Relaxed structures: KSrBr3

The amount of Se in KSrBr3 was varied, by putting it in place of one Br atom in cells of 40 and 10 atoms. In each cell the atoms and the lattice relaxed.

KSrBr3 (R-3), relaxed in PBEsol (our DFT code):
{"group": "R-3", "cell": {"a": 7.877, "c": 21.357}, "sites": [["Br", "18f", 0.023, 0.3856, 0.9199], ["K", "6c", 0, 0, 0.1418], ["Sr", "6c", 0, 0, 0.3445]]}

KSrBr3 (R-3), relaxed in r2SCAN (our DFT code):
{"group": "R-3", "cell": {"a": 7.953, "c": 21.574}, "sites": [["Br", "18f", 0.0219, 0.6391, 0.9199], ["K", "6c", 0, 0, 0.1428], ["Sr", "6c", 0, 0, 0.3443]]}

KSrBr3 (R-3), relaxed in r2SCANh (VASP):
{"group": "R-3", "cell": {"a": 7.95, "c": 21.548}, "sites": [["Br", "18f", 0.022, 0.6393, 0.9199], ["K", "6c", 0, 0, 0.1427], ["Sr", "6c", 0, 0, 0.3444]]}

Se substituting for Br in KSrBr3 (R-3), 4.17% Se, spin-polarized, relaxed in HSE06 (our DFT code):
40
Lattice="-8.0025 -4.598 7.3309 7.9395 -4.5743 7.2763 -0.011 9.2417 7.348" pbc="T T T"
K -0.007 0.041 3.111
Br 1.364 -1.934 5.516
Br -2.408 -0.203 5.55
Br 1.006 2.185 5.54
Sr 3.972 -2.277 7.046
Sr -4.009 -2.29 7.102
Sr 0.013 4.625 7.1
Sr -0.021 -0.005 7.478
Br 2.927 -4.424 8.998
Br -1.619 -2.109 9.02
Br 6.318 -2.039 9.026
Br 2.606 -0.302 9
Se -1.104 2.443 9.048
Br -1.343 6.655 9.018
Br -5.033 -4.433 9.071
Br -5.345 -0.309 9.053
Br 2.344 4.801 9.098
K -0.027 -4.578 10.447
K 3.984 2.309 10.467
K -4.054 2.311 10.59
K 3.919 -2.271 11.448
K -4.011 -2.273 11.49
K -0.097 4.719 11.504
Br 1.293 -6.521 12.894
Br -2.41 -4.772 12.882
Br 0.961 -2.395 12.893
Br 5.264 0.33 12.944
Br 1.546 2.164 12.879
Br 4.967 4.5 12.894
Br -2.718 0.348 12.998
Br -6.399 2.178 12.978
Br -3.01 4.482 12.982
Sr -0.04 0.052 14.417
Sr -0.05 -4.549 14.852
Sr 3.931 2.357 14.853
Sr -4.038 2.338 14.95
Br -1.047 -2.107 16.383
Br 2.335 0.25 16.371
Br -1.378 2.013 16.393
K -0.061 0.078 18.823

Se substituting for Br in KSrBr3 (R-3), 4.17% Se, spin-polarized, relaxed in PBEsol (our DFT code):
40
Lattice="-7.9069 -4.5373 7.1579 7.8347 -4.5036 7.1003 -0.0068 9.127 7.1836" pbc="T T T"
K -0.006 0.049 3.017
Br 1.344 -1.887 5.363
Br -2.366 -0.205 5.398
Br 0.983 2.151 5.38
Sr -3.964 -2.259 6.928
Sr 3.916 -2.242 6.875
Sr 0.025 4.573 6.915
Sr -0.025 0.006 7.317
Br 2.898 -4.354 8.816
Br -1.62 -2.06 8.839
Br 2.565 -0.307 8.82
Br -1.309 6.578 8.811
Br -4.959 -4.367 8.885
Br 6.209 -1.979 8.854
Br -5.281 -0.315 8.867
Se -1.043 2.444 8.869
Br 2.302 4.747 8.914
K -0.036 -4.511 10.181
K 3.934 2.28 10.207
K -3.982 2.285 10.311
K -3.964 -2.239 11.242
K 3.854 -2.239 11.205
K -0.102 4.676 11.251
Br 1.537 2.144 12.543
Br 1.261 -6.416 12.574
Br -2.374 -4.717 12.553
Br 0.921 -2.364 12.562
Br 5.183 0.328 12.641
Br -6.298 2.15 12.639
Br 4.888 4.445 12.57
Br -2.69 0.363 12.672
Br -2.99 4.425 12.656
Sr -0.042 0.065 14.061
Sr -0.062 -4.478 14.517
Sr 3.876 2.34 14.519
Sr -3.992 2.315 14.612
Br -1.033 -2.053 16.02
Br 2.286 0.266 16.01
Br -1.358 1.991 16.022
K -0.067 0.093 18.398

Se substituting for Br in KSrBr3 (R-3), 4.17% Se, spin-polarized, relaxed in r2SCAN (our DFT code):
40
Lattice="-7.9781 -4.5829 7.2336 7.9092 -4.5524 7.1775 -0.008 9.2146 7.2557" pbc="T T T"
K -0.008 0.045 3.065
Br 1.36 -1.924 5.414
Br -2.399 -0.202 5.446
Br 1.007 2.183 5.437
Sr 3.957 -2.266 6.945
Sr -3.995 -2.281 7.002
Sr 0.018 4.611 7.004
Sr -0.022 0.001 7.381
Br 2.907 -4.405 8.899
Br -1.613 -2.098 8.924
Br 6.291 -2.021 8.935
Br 2.596 -0.294 8.902
Br -1.33 6.648 8.916
Br -5.023 -4.412 8.976
Br -5.321 -0.296 8.952
Se -1.09 2.44 8.964
Br 2.339 4.784 9.01
K -0.03 -4.557 10.308
K 3.972 2.298 10.331
K -4.038 2.307 10.453
K -3.997 -2.26 11.336
K 3.897 -2.262 11.296
K -0.095 4.711 11.355
Br 1.281 -6.498 12.702
Br -2.407 -4.751 12.684
Br 0.953 -2.38 12.695
Br 1.535 2.165 12.678
Br 4.952 4.489 12.701
Br -2.721 0.342 12.816
Br 5.236 0.317 12.765
Br -6.382 2.181 12.79
Br -2.996 4.469 12.793
Sr -0.044 0.059 14.221
Sr -0.055 -4.526 14.661
Sr 3.913 2.356 14.663
Sr -4.029 2.336 14.768
Br -1.049 -2.091 16.194
Br 2.324 0.254 16.181
Br -1.369 2.023 16.197
K -0.064 0.088 18.576

Se substituting for Br in KSrBr3 (R-3), 4.17% Se, spin-polarized, relaxed in r2SCANh (VASP):
40
Lattice="-7.9763 -4.5803 7.2124 7.9076 -4.5514 7.1557 -0.0092 9.2094 7.233" pbc="T T T"
K -0.007 0.043 3.055
Br 1.359 -1.925 5.395
Br -2.396 -0.201 5.428
Br 1.012 2.178 5.421
Sr 3.958 -2.266 6.923
Sr -3.994 -2.28 6.979
Sr 0.014 4.607 6.978
Sr -0.02 -0.001 7.364
Br 2.909 -4.403 8.877
Br -1.612 -2.102 8.9
Br 6.29 -2.024 8.912
Br -5.32 -0.298 8.933
Br 2.598 -0.297 8.882
Se -1.105 2.437 8.93
Br -1.329 6.641 8.892
Br -5.022 -4.408 8.954
Br 2.336 4.777 8.981
K -0.027 -4.556 10.277
K 3.97 2.299 10.296
K -4.044 2.306 10.415
K -3.994 -2.259 11.305
K 3.899 -2.262 11.266
K -0.098 4.705 11.324
Br -2.404 -4.747 12.645
Br 1.537 2.169 12.637
Br 1.277 -6.498 12.664
Br 0.956 -2.382 12.656
Br 5.235 0.322 12.717
Br -3 4.465 12.749
Br 4.954 4.486 12.66
Br -2.723 0.345 12.771
Br -6.385 2.184 12.751
Sr -0.045 0.061 14.172
Sr -0.055 -4.525 14.622
Sr 3.914 2.354 14.621
Sr -4.031 2.334 14.725
Br -1.053 -2.087 16.143
Br 2.321 0.252 16.132
Br -1.368 2.024 16.147
K -0.064 0.087 18.519

Se substituting for Br in KSrBr3 (R-3), 16.7% Se, spin-polarized, relaxed in HSE06 (our DFT code):
10
Lattice="7.9496 0.0668 -0.1144 -4.0323 -6.9622 -0.0308 0.1441 4.5244 -7.3345" pbc="T T T"
Sr 4.088 2.234 -7.214
Br 6.784 2.043 -5.818
Se -0.975 -2.261 -5.662
Br 2.492 0.125 -5.653
K 4.034 -2.363 -4.2
K -0.03 0.04 -3.218
Br 1.58 -2.507 -1.86
Br 4.995 -0.125 -1.832
Br -2.689 -4.418 -1.652
Sr 0.027 -4.623 -0.289

Se substituting for Br in KSrBr3 (R-3), 16.7% Se, spin-polarized, relaxed in PBEsol (our DFT code):
10
Lattice="7.8698 0.2174 -0.1748 -4.1245 -6.904 -0.0547 0.2886 4.3788 -7.0843" pbc="T T T"
Sr 4.097 2.227 -7.004
Br 6.82 2.162 -5.745
Se -0.921 -2.205 -5.478
Br 2.501 0.205 -5.41
K 4.052 -2.317 -4.16
K -0.061 0.027 -3.119
Br 1.556 -2.514 -1.963
Br 4.909 -0.076 -1.872
Br -2.778 -4.527 -1.486
Sr -0.005 -4.522 -0.332

Se substituting for Br in KSrBr3 (R-3), 16.7% Se, spin-polarized, relaxed in r2SCAN (our DFT code):
10
Lattice="7.9155 0.0964 -0.1255 -4.041 -6.9506 -0.0408 0.1723 4.4897 -7.2291" pbc="T T T"
Sr 4.078 2.229 -7.116
Br 6.787 2.079 -5.758
Se -0.959 -2.258 -5.557
Br 2.495 0.131 -5.543
K 4.025 -2.361 -4.156
K -0.032 0.036 -3.187
Br 1.56 -2.503 -1.889
Br 4.971 -0.115 -1.849
Br -2.711 -4.452 -1.62
Sr 0.021 -4.608 -0.302

Se substituting for Br in KSrBr3 (R-3), 16.7% Se, spin-polarized, relaxed in r2SCANh (VASP):
10
Lattice="7.9147 0.0879 -0.1236 -4.0333 -6.944 -0.0402 0.1658 4.4897 -7.2223" pbc="T T T"
Sr 4.077 2.222 -7.105
Br 6.785 2.068 -5.748
Se -0.963 -2.258 -5.551
Br 2.49 0.126 -5.538
K 4.021 -2.36 -4.151
K -0.03 0.035 -3.181
Br 1.566 -2.499 -1.883
Br 4.973 -0.12 -1.844
Br -2.707 -4.441 -1.625
Sr 0.023 -4.606 -0.305
